Relaxed structures: Sr(001) on CaF2(111) (fluorite structure)

The metal film is strained to fit the substrate, and the learned potential PET-MAD placed it. DFT then relaxed the substrate's upper half and the film's two nearest planes, with the rest of the film rigid.

The strained film alone (28 Sr atoms), relaxed in r2SCAN+rVV10:
28
Lattice="5.7447 3.3167 0 -13.4043 16.5835 0 0 0 30.6498" pbc="T T F"
Sr 1.174 2.593 16.053
Sr 2.532 6.877 16.055
Sr -1.853 7.811 16.071
Sr -6.223 8.772 16.057
Sr -4.86 13.044 16.062
Sr -9.244 13.977 16.061
Sr -7.854 18.197 16.055
Sr 4.042 4.251 18.91
Sr -0.32 5.176 18.908
Sr -4.722 6.158 18.915
Sr -3.369 10.455 18.911
Sr -7.73 11.374 18.92
Sr -6.361 15.628 18.926
Sr -10.739 16.577 18.919
Sr 1.164 2.603 21.789
Sr 2.532 6.867 21.789
Sr -1.845 7.815 21.789
Sr -6.222 8.763 21.789
Sr -4.854 13.027 21.789
Sr -9.231 13.975 21.789
Sr -7.863 18.239 21.789
Sr 4.037 4.261 24.822
Sr -0.34 5.209 24.822
Sr -4.717 6.157 24.822
Sr -3.349 10.421 24.822
Sr -7.726 11.369 24.822
Sr -6.358 15.633 24.822
Sr -10.735 16.581 24.822

The substrate's slab alone (33 Ca and 66 F atoms), relaxed in r2SCAN+rVV10:
99
Lattice="5.7447 3.3167 0 -13.4043 16.5835 0 0 0 30.6498" pbc="T T F"
F 0.004 2.212 5.5
F 3.834 2.212 5.5
F -1.91 5.528 5.5
F 1.919 5.528 5.5
F -3.825 8.845 5.5
F 0.004 8.845 5.5
F -9.57 12.162 5.5
F -5.74 12.162 5.5
F -1.91 12.162 5.5
F -11.485 15.479 5.5
F -7.655 15.479 5.5
Ca 0.001 4.42 6.313
Ca 3.831 4.42 6.313
Ca -5.743 7.737 6.313
Ca -1.914 7.737 6.313
Ca 1.916 7.737 6.313
Ca -7.658 11.054 6.313
Ca -3.829 11.054 6.313
Ca -9.573 14.371 6.313
Ca -5.743 14.371 6.313
Ca -11.488 17.687 6.313
Ca -7.658 17.687 6.313
F 0.002 0 7.116
F -1.913 3.316 7.116
F 1.917 3.316 7.116
F -3.827 6.633 7.116
F 0.002 6.633 7.116
F -5.742 9.95 7.116
F -1.913 9.95 7.116
F -7.657 13.267 7.116
F -3.827 13.267 7.116
F -9.572 16.583 7.116
F -5.742 16.583 7.116
F 1.915 1.105 8.659
F 0.001 4.422 8.659
F 3.83 4.422 8.659
F -5.744 7.739 8.659
F -1.914 7.739 8.659
F 1.915 7.739 8.659
F -7.659 11.056 8.659
F -3.829 11.056 8.659
F -9.574 14.372 8.659
F -5.744 14.372 8.659
F -7.659 17.689 8.659
Ca 0 0 9.454
Ca -1.915 3.317 9.454
Ca 1.915 3.317 9.454
Ca -3.83 6.633 9.454
Ca 0 6.633 9.454
Ca -5.745 9.95 9.454
Ca -1.915 9.95 9.454
Ca -7.66 13.267 9.454
Ca -3.83 13.267 9.454
Ca -9.575 16.584 9.454
Ca -5.745 16.584 9.454
F 0 2.211 10.252
F 3.83 2.211 10.252
F -1.915 5.528 10.252
F 1.915 5.528 10.252
F -3.83 8.845 10.252
F 0 8.845 10.252
F -9.575 12.161 10.252
F -5.745 12.161 10.252
F -1.915 12.161 10.252
F -11.489 15.478 10.252
F -7.66 15.478 10.252
F -1.917 3.314 11.797
F 1.913 3.314 11.797
F 5.743 3.314 11.797
F -3.832 6.631 11.797
F -0.002 6.631 11.797
F -5.746 9.947 11.797
F -1.917 9.947 11.797
F -7.661 13.264 11.797
F -3.832 13.264 11.797
F -9.576 16.581 11.797
F -5.746 16.581 11.797
Ca -0.005 2.21 12.597
Ca 3.825 2.21 12.597
Ca -1.919 5.526 12.597
Ca 1.91 5.526 12.597
Ca -3.834 8.843 12.597
Ca -0.004 8.843 12.597
Ca -9.579 12.16 12.597
Ca -5.749 12.16 12.597
Ca -1.919 12.16 12.597
Ca -11.494 15.476 12.597
Ca -7.664 15.476 12.597
F 1.911 1.103 13.413
F -0.004 4.42 13.413
F 3.826 4.42 13.413
F -5.748 7.736 13.413
F -1.919 7.736 13.413
F 1.911 7.736 13.413
F -7.663 11.053 13.413
F -3.833 11.053 13.413
F -9.578 14.37 13.413
F -5.748 14.37 13.413
F -7.663 17.687 13.413

The strained film alone (28 Sr atoms), relaxed in r2SCAN+rVV10:
28
Lattice="5.7447 3.3167 0 -13.4043 16.5835 0 0 0 30.6498" pbc="T T F"
Sr 2.485 3.326 15.29
Sr -1.892 4.274 15.29
Sr -0.524 8.538 15.29
Sr -4.901 9.486 15.29
Sr -3.533 13.75 15.29
Sr -7.91 14.698 15.29
Sr -12.287 15.646 15.29
Sr -0.383 1.669 18.166
Sr 0.984 5.933 18.166
Sr -3.393 6.881 18.166
Sr -2.025 11.145 18.166
Sr -6.402 12.093 18.166
Sr -5.034 16.357 18.166
Sr -9.411 17.305 18.166
Sr 2.489 3.332 21.117
Sr -1.888 4.28 21.117
Sr -0.521 8.544 21.117
Sr -4.897 9.492 21.117
Sr -3.53 13.756 21.117
Sr -7.907 14.704 21.117
Sr -12.283 15.651 21.117
Sr -0.384 1.674 24.15
Sr 0.984 5.938 24.15
Sr -3.393 6.886 24.15
Sr -2.025 11.15 24.15
Sr -6.402 12.098 24.15
Sr -5.034 16.362 24.15
Sr -9.411 17.31 24.15
